Relaxed surfaces of N3Nb4Au2 (R-3m)

Miller indices refer to the conventional cell with roughly a = 3.0 Å, c = 45.5 Å. A slab's termination, or an adsorbate's site, needn't be the most stable one. Unless it was free, the lattice is the bulk crystal's, which may come from another functional.

A (0001) slab (2 Au, 3 N and 4 Nb atoms), relaxed in RPBE:
9
Lattice="3.0159 0 0 -1.5079 2.6118 0 0 0 27.6241" pbc="T T F"
Au 0 0 7.388
Nb 0 1.741 9.669
N 0 0 11.05
Nb 1.508 0.871 12.411
N 0 0 13.812
Nb 0 1.741 15.213
N 0 0 16.574
Nb 1.508 0.871 17.955
Au 0 0 20.236

A (0001) slab with H added as an adsorbate (8 Au, 1 H, 12 N and 16 Nb atoms), relaxed in RPBE with the first 20 atoms held:
37
Lattice="6.0318 0 0 -3.0159 5.2237 0 0 0 27.6241" pbc="T T F"
Au 0 0 6.138
Au 3.016 0 6.138
Au -1.508 2.612 6.138
Au 1.508 2.612 6.138
Nb 0 1.741 8.419
Nb 3.016 1.741 8.419
Nb -1.508 4.353 8.419
Nb 1.508 4.353 8.419
N 0 0 9.8
N 3.016 0 9.8
N -1.508 2.612 9.8
N 1.508 2.612 9.8
Nb 1.508 0.871 11.161
Nb 4.524 0.871 11.161
Nb 0 3.482 11.161
Nb 3.016 3.482 11.161
N 0 0 12.562
N 3.016 0 12.562
N -1.508 2.612 12.562
N 1.508 2.612 12.562
Nb 0 1.743 13.963
Nb 3.016 1.741 13.963
Nb -1.506 4.352 13.963
Nb 1.506 4.352 13.963
N 0 0 15.338
N 3.016 0 15.327
N -1.508 2.612 15.327
N 1.508 2.612 15.327
Nb 1.506 0.869 16.718
Nb 4.526 0.869 16.718
Nb 0 3.482 16.7
Nb 3.016 3.485 16.718
Au 3.016 0.004 18.961
Au 1.511 2.61 18.961
Au 4.521 2.61 18.961
Au 0 0 19.104
H 0 0 20.748

A (0001) slab with H added as an adsorbate (8 Au, 1 H, 12 N and 16 Nb atoms), relaxed in RPBE with the first 20 atoms held:
37
Lattice="6.0318 0 0 -3.0159 5.2237 0 0 0 27.6241" pbc="T T F"
Au 0 0 6.138
Au 3.016 0 6.138
Au -1.508 2.612 6.138
Au 1.508 2.612 6.138
Nb 0 1.741 8.419
Nb 3.016 1.741 8.419
Nb -1.508 4.353 8.419
Nb 1.508 4.353 8.419
N 0 0 9.8
N 3.016 0 9.8
N -1.508 2.612 9.8
N 1.508 2.612 9.8
Nb 1.508 0.871 11.161
Nb 4.524 0.871 11.161
Nb 0 3.482 11.161
Nb 3.016 3.482 11.161
N 0 0 12.562
N 3.016 0 12.562
N -1.508 2.612 12.562
N 1.508 2.612 12.562
Nb -0.002 1.74 13.963
Nb 3.014 1.739 13.963
Nb -1.508 4.353 13.96
Nb 1.505 4.353 13.963
N 1.509 2.612 15.324
N 4.52 2.613 15.33
N -0.004 5.221 15.331
N 3.015 5.219 15.33
Nb 1.503 0.868 16.699
Nb 4.534 0.876 16.743
Nb -0.005 3.479 16.699
Nb 3.008 3.478 16.704
Au 3.044 0.016 18.934
Au 1.442 2.574 18.969
Au 4.467 2.656 19.03
Au 3.025 5.152 19.03
H -2.232 3.935 20.24

A (0001) slab with H added as an adsorbate (8 Au, 1 H, 12 N and 16 Nb atoms), relaxed in RPBE with the first 20 atoms held:
37
Lattice="6.0318 0 0 -3.0159 5.2237 0 0 0 27.6241" pbc="T T F"
Au 0 0 6.138
Au 3.016 0 6.138
Au -1.508 2.612 6.138
Au 1.508 2.612 6.138
Nb 0 1.741 8.419
Nb 3.016 1.741 8.419
Nb -1.508 4.353 8.419
Nb 1.508 4.353 8.419
N 0 0 9.8
N 3.016 0 9.8
N -1.508 2.612 9.8
N 1.508 2.612 9.8
Nb 1.508 0.871 11.161
Nb 4.524 0.871 11.161
Nb 0 3.482 11.161
Nb 3.016 3.482 11.161
N 0 0 12.562
N 3.016 0 12.562
N -1.508 2.612 12.562
N 1.508 2.612 12.562
Nb -0.001 1.742 13.963
Nb 3.017 1.742 13.963
Nb -1.508 4.351 13.963
Nb 1.508 4.353 13.964
N 0.001 0.001 15.33
N 3.015 0.001 15.33
N -1.508 2.612 15.331
N 1.508 2.611 15.33
Nb 1.508 0.871 16.698
Nb 4.524 0.866 16.716
Nb 0.004 3.485 16.716
Nb 3.012 3.485 16.716
Au -1.508 2.612 18.936
Au 0.031 0.018 19.017
Au 2.985 0.018 19.017
Au 1.508 2.576 19.017
H 1.508 0.871 20.091

A (0001) slab with OH added as an adsorbate (8 Au, 1 H, 12 N, 16 Nb and 1 O atoms), relaxed in RPBE with the first 20 atoms held:
38
Lattice="6.0318 0 0 -3.0159 5.2237 0 0 0 27.6241" pbc="T T F"
Au 0 0 6.138
Au 3.016 0 6.138
Au -1.508 2.612 6.138
Au 1.508 2.612 6.138
Nb 0 1.741 8.419
Nb 3.016 1.741 8.419
Nb -1.508 4.353 8.419
Nb 1.508 4.353 8.419
N 0 0 9.8
N 3.016 0 9.8
N -1.508 2.612 9.8
N 1.508 2.612 9.8
Nb 1.508 0.871 11.161
Nb 4.524 0.871 11.161
Nb 0 3.482 11.161
Nb 3.016 3.482 11.161
N 0 0 12.562
N 3.016 0 12.562
N -1.508 2.612 12.562
N 1.508 2.612 12.562
Nb -0.001 1.741 13.963
Nb 3.017 1.741 13.963
Nb -1.508 4.351 13.962
Nb 1.508 4.353 13.963
N 0 0.001 15.336
N 3.016 0.001 15.336
N -1.508 2.613 15.325
N 1.508 2.612 15.32
Nb 1.508 0.889 16.702
Nb -0.002 3.484 16.693
Nb 3.018 3.484 16.693
Nb 4.524 0.857 16.767
Au 4.524 2.585 18.93
Au 1.508 2.689 18.936
Au 0.041 0.024 19
Au 2.975 0.024 19
O 1.508 0.067 20.837
H -1.508 4.449 21.327

A (0001) slab with OH added as an adsorbate (8 Au, 1 H, 12 N, 16 Nb and 1 O atoms), relaxed in RPBE with the first 20 atoms held:
38
Lattice="6.0318 0 0 -3.0159 5.2237 0 0 0 27.6241" pbc="T T F"
Au 0 0 6.138
Au 3.016 0 6.138
Au -1.508 2.612 6.138
Au 1.508 2.612 6.138
Nb 0 1.741 8.419
Nb 3.016 1.741 8.419
Nb -1.508 4.353 8.419
Nb 1.508 4.353 8.419
N 0 0 9.8
N 3.016 0 9.8
N -1.508 2.612 9.8
N 1.508 2.612 9.8
Nb 1.508 0.871 11.161
Nb 4.524 0.871 11.161
Nb 0 3.482 11.161
Nb 3.016 3.482 11.161
N 0 0 12.562
N 3.016 0 12.562
N -1.508 2.612 12.562
N 1.508 2.612 12.562
Nb -0.001 1.741 13.964
Nb 3.017 1.741 13.964
Nb -1.508 4.353 13.96
Nb 1.508 4.354 13.964
N 0.001 0 15.33
N 3.016 0 15.33
N -1.508 2.613 15.33
N 1.508 2.612 15.323
Nb 1.509 0.87 16.692
Nb -0.001 3.484 16.692
Nb 3.018 3.483 16.692
Nb 4.525 0.871 16.785
Au 1.509 2.612 18.917
Au 3.035 0.011 18.975
Au 6.017 0.01 18.975
Au 4.525 2.594 18.975
O -1.51 4.352 20.641
H -1.518 4.347 21.614

A (0001) slab with OH added as an adsorbate (8 Au, 1 H, 12 N, 16 Nb and 1 O atoms), relaxed in RPBE with the first 20 atoms held:
38
Lattice="6.0318 0 0 -3.0159 5.2237 0 0 0 27.6241" pbc="T T F"
Au 0 0 6.138
Au 3.016 0 6.138
Au -1.508 2.612 6.138
Au 1.508 2.612 6.138
Nb 0 1.741 8.419
Nb 3.016 1.741 8.419
Nb -1.508 4.353 8.419
Nb 1.508 4.353 8.419
N 0 0 9.8
N 3.016 0 9.8
N -1.508 2.612 9.8
N 1.508 2.612 9.8
Nb 1.508 0.871 11.161
Nb 4.524 0.871 11.161
Nb 0 3.482 11.161
Nb 3.016 3.482 11.161
N 0 0 12.562
N 3.016 0 12.562
N -1.508 2.612 12.562
N 1.508 2.612 12.562
Nb 0 1.741 13.962
Nb 3.016 1.741 13.961
Nb -1.507 4.352 13.963
Nb 1.507 4.352 13.963
N 0 0.002 15.343
N 3.016 0.006 15.33
N 1.511 2.609 15.324
N 4.521 2.609 15.324
Nb 1.502 0.875 16.735
Nb 4.529 0.875 16.735
Nb 0 3.484 16.676
Nb 3.016 3.485 16.71
Au -1.511 2.622 18.942
Au 1.511 2.622 18.942
Au 0 0.028 19.045
Au 3.016 0.015 18.951
O 3.016 4.943 21.13
H 0 0.581 21.581
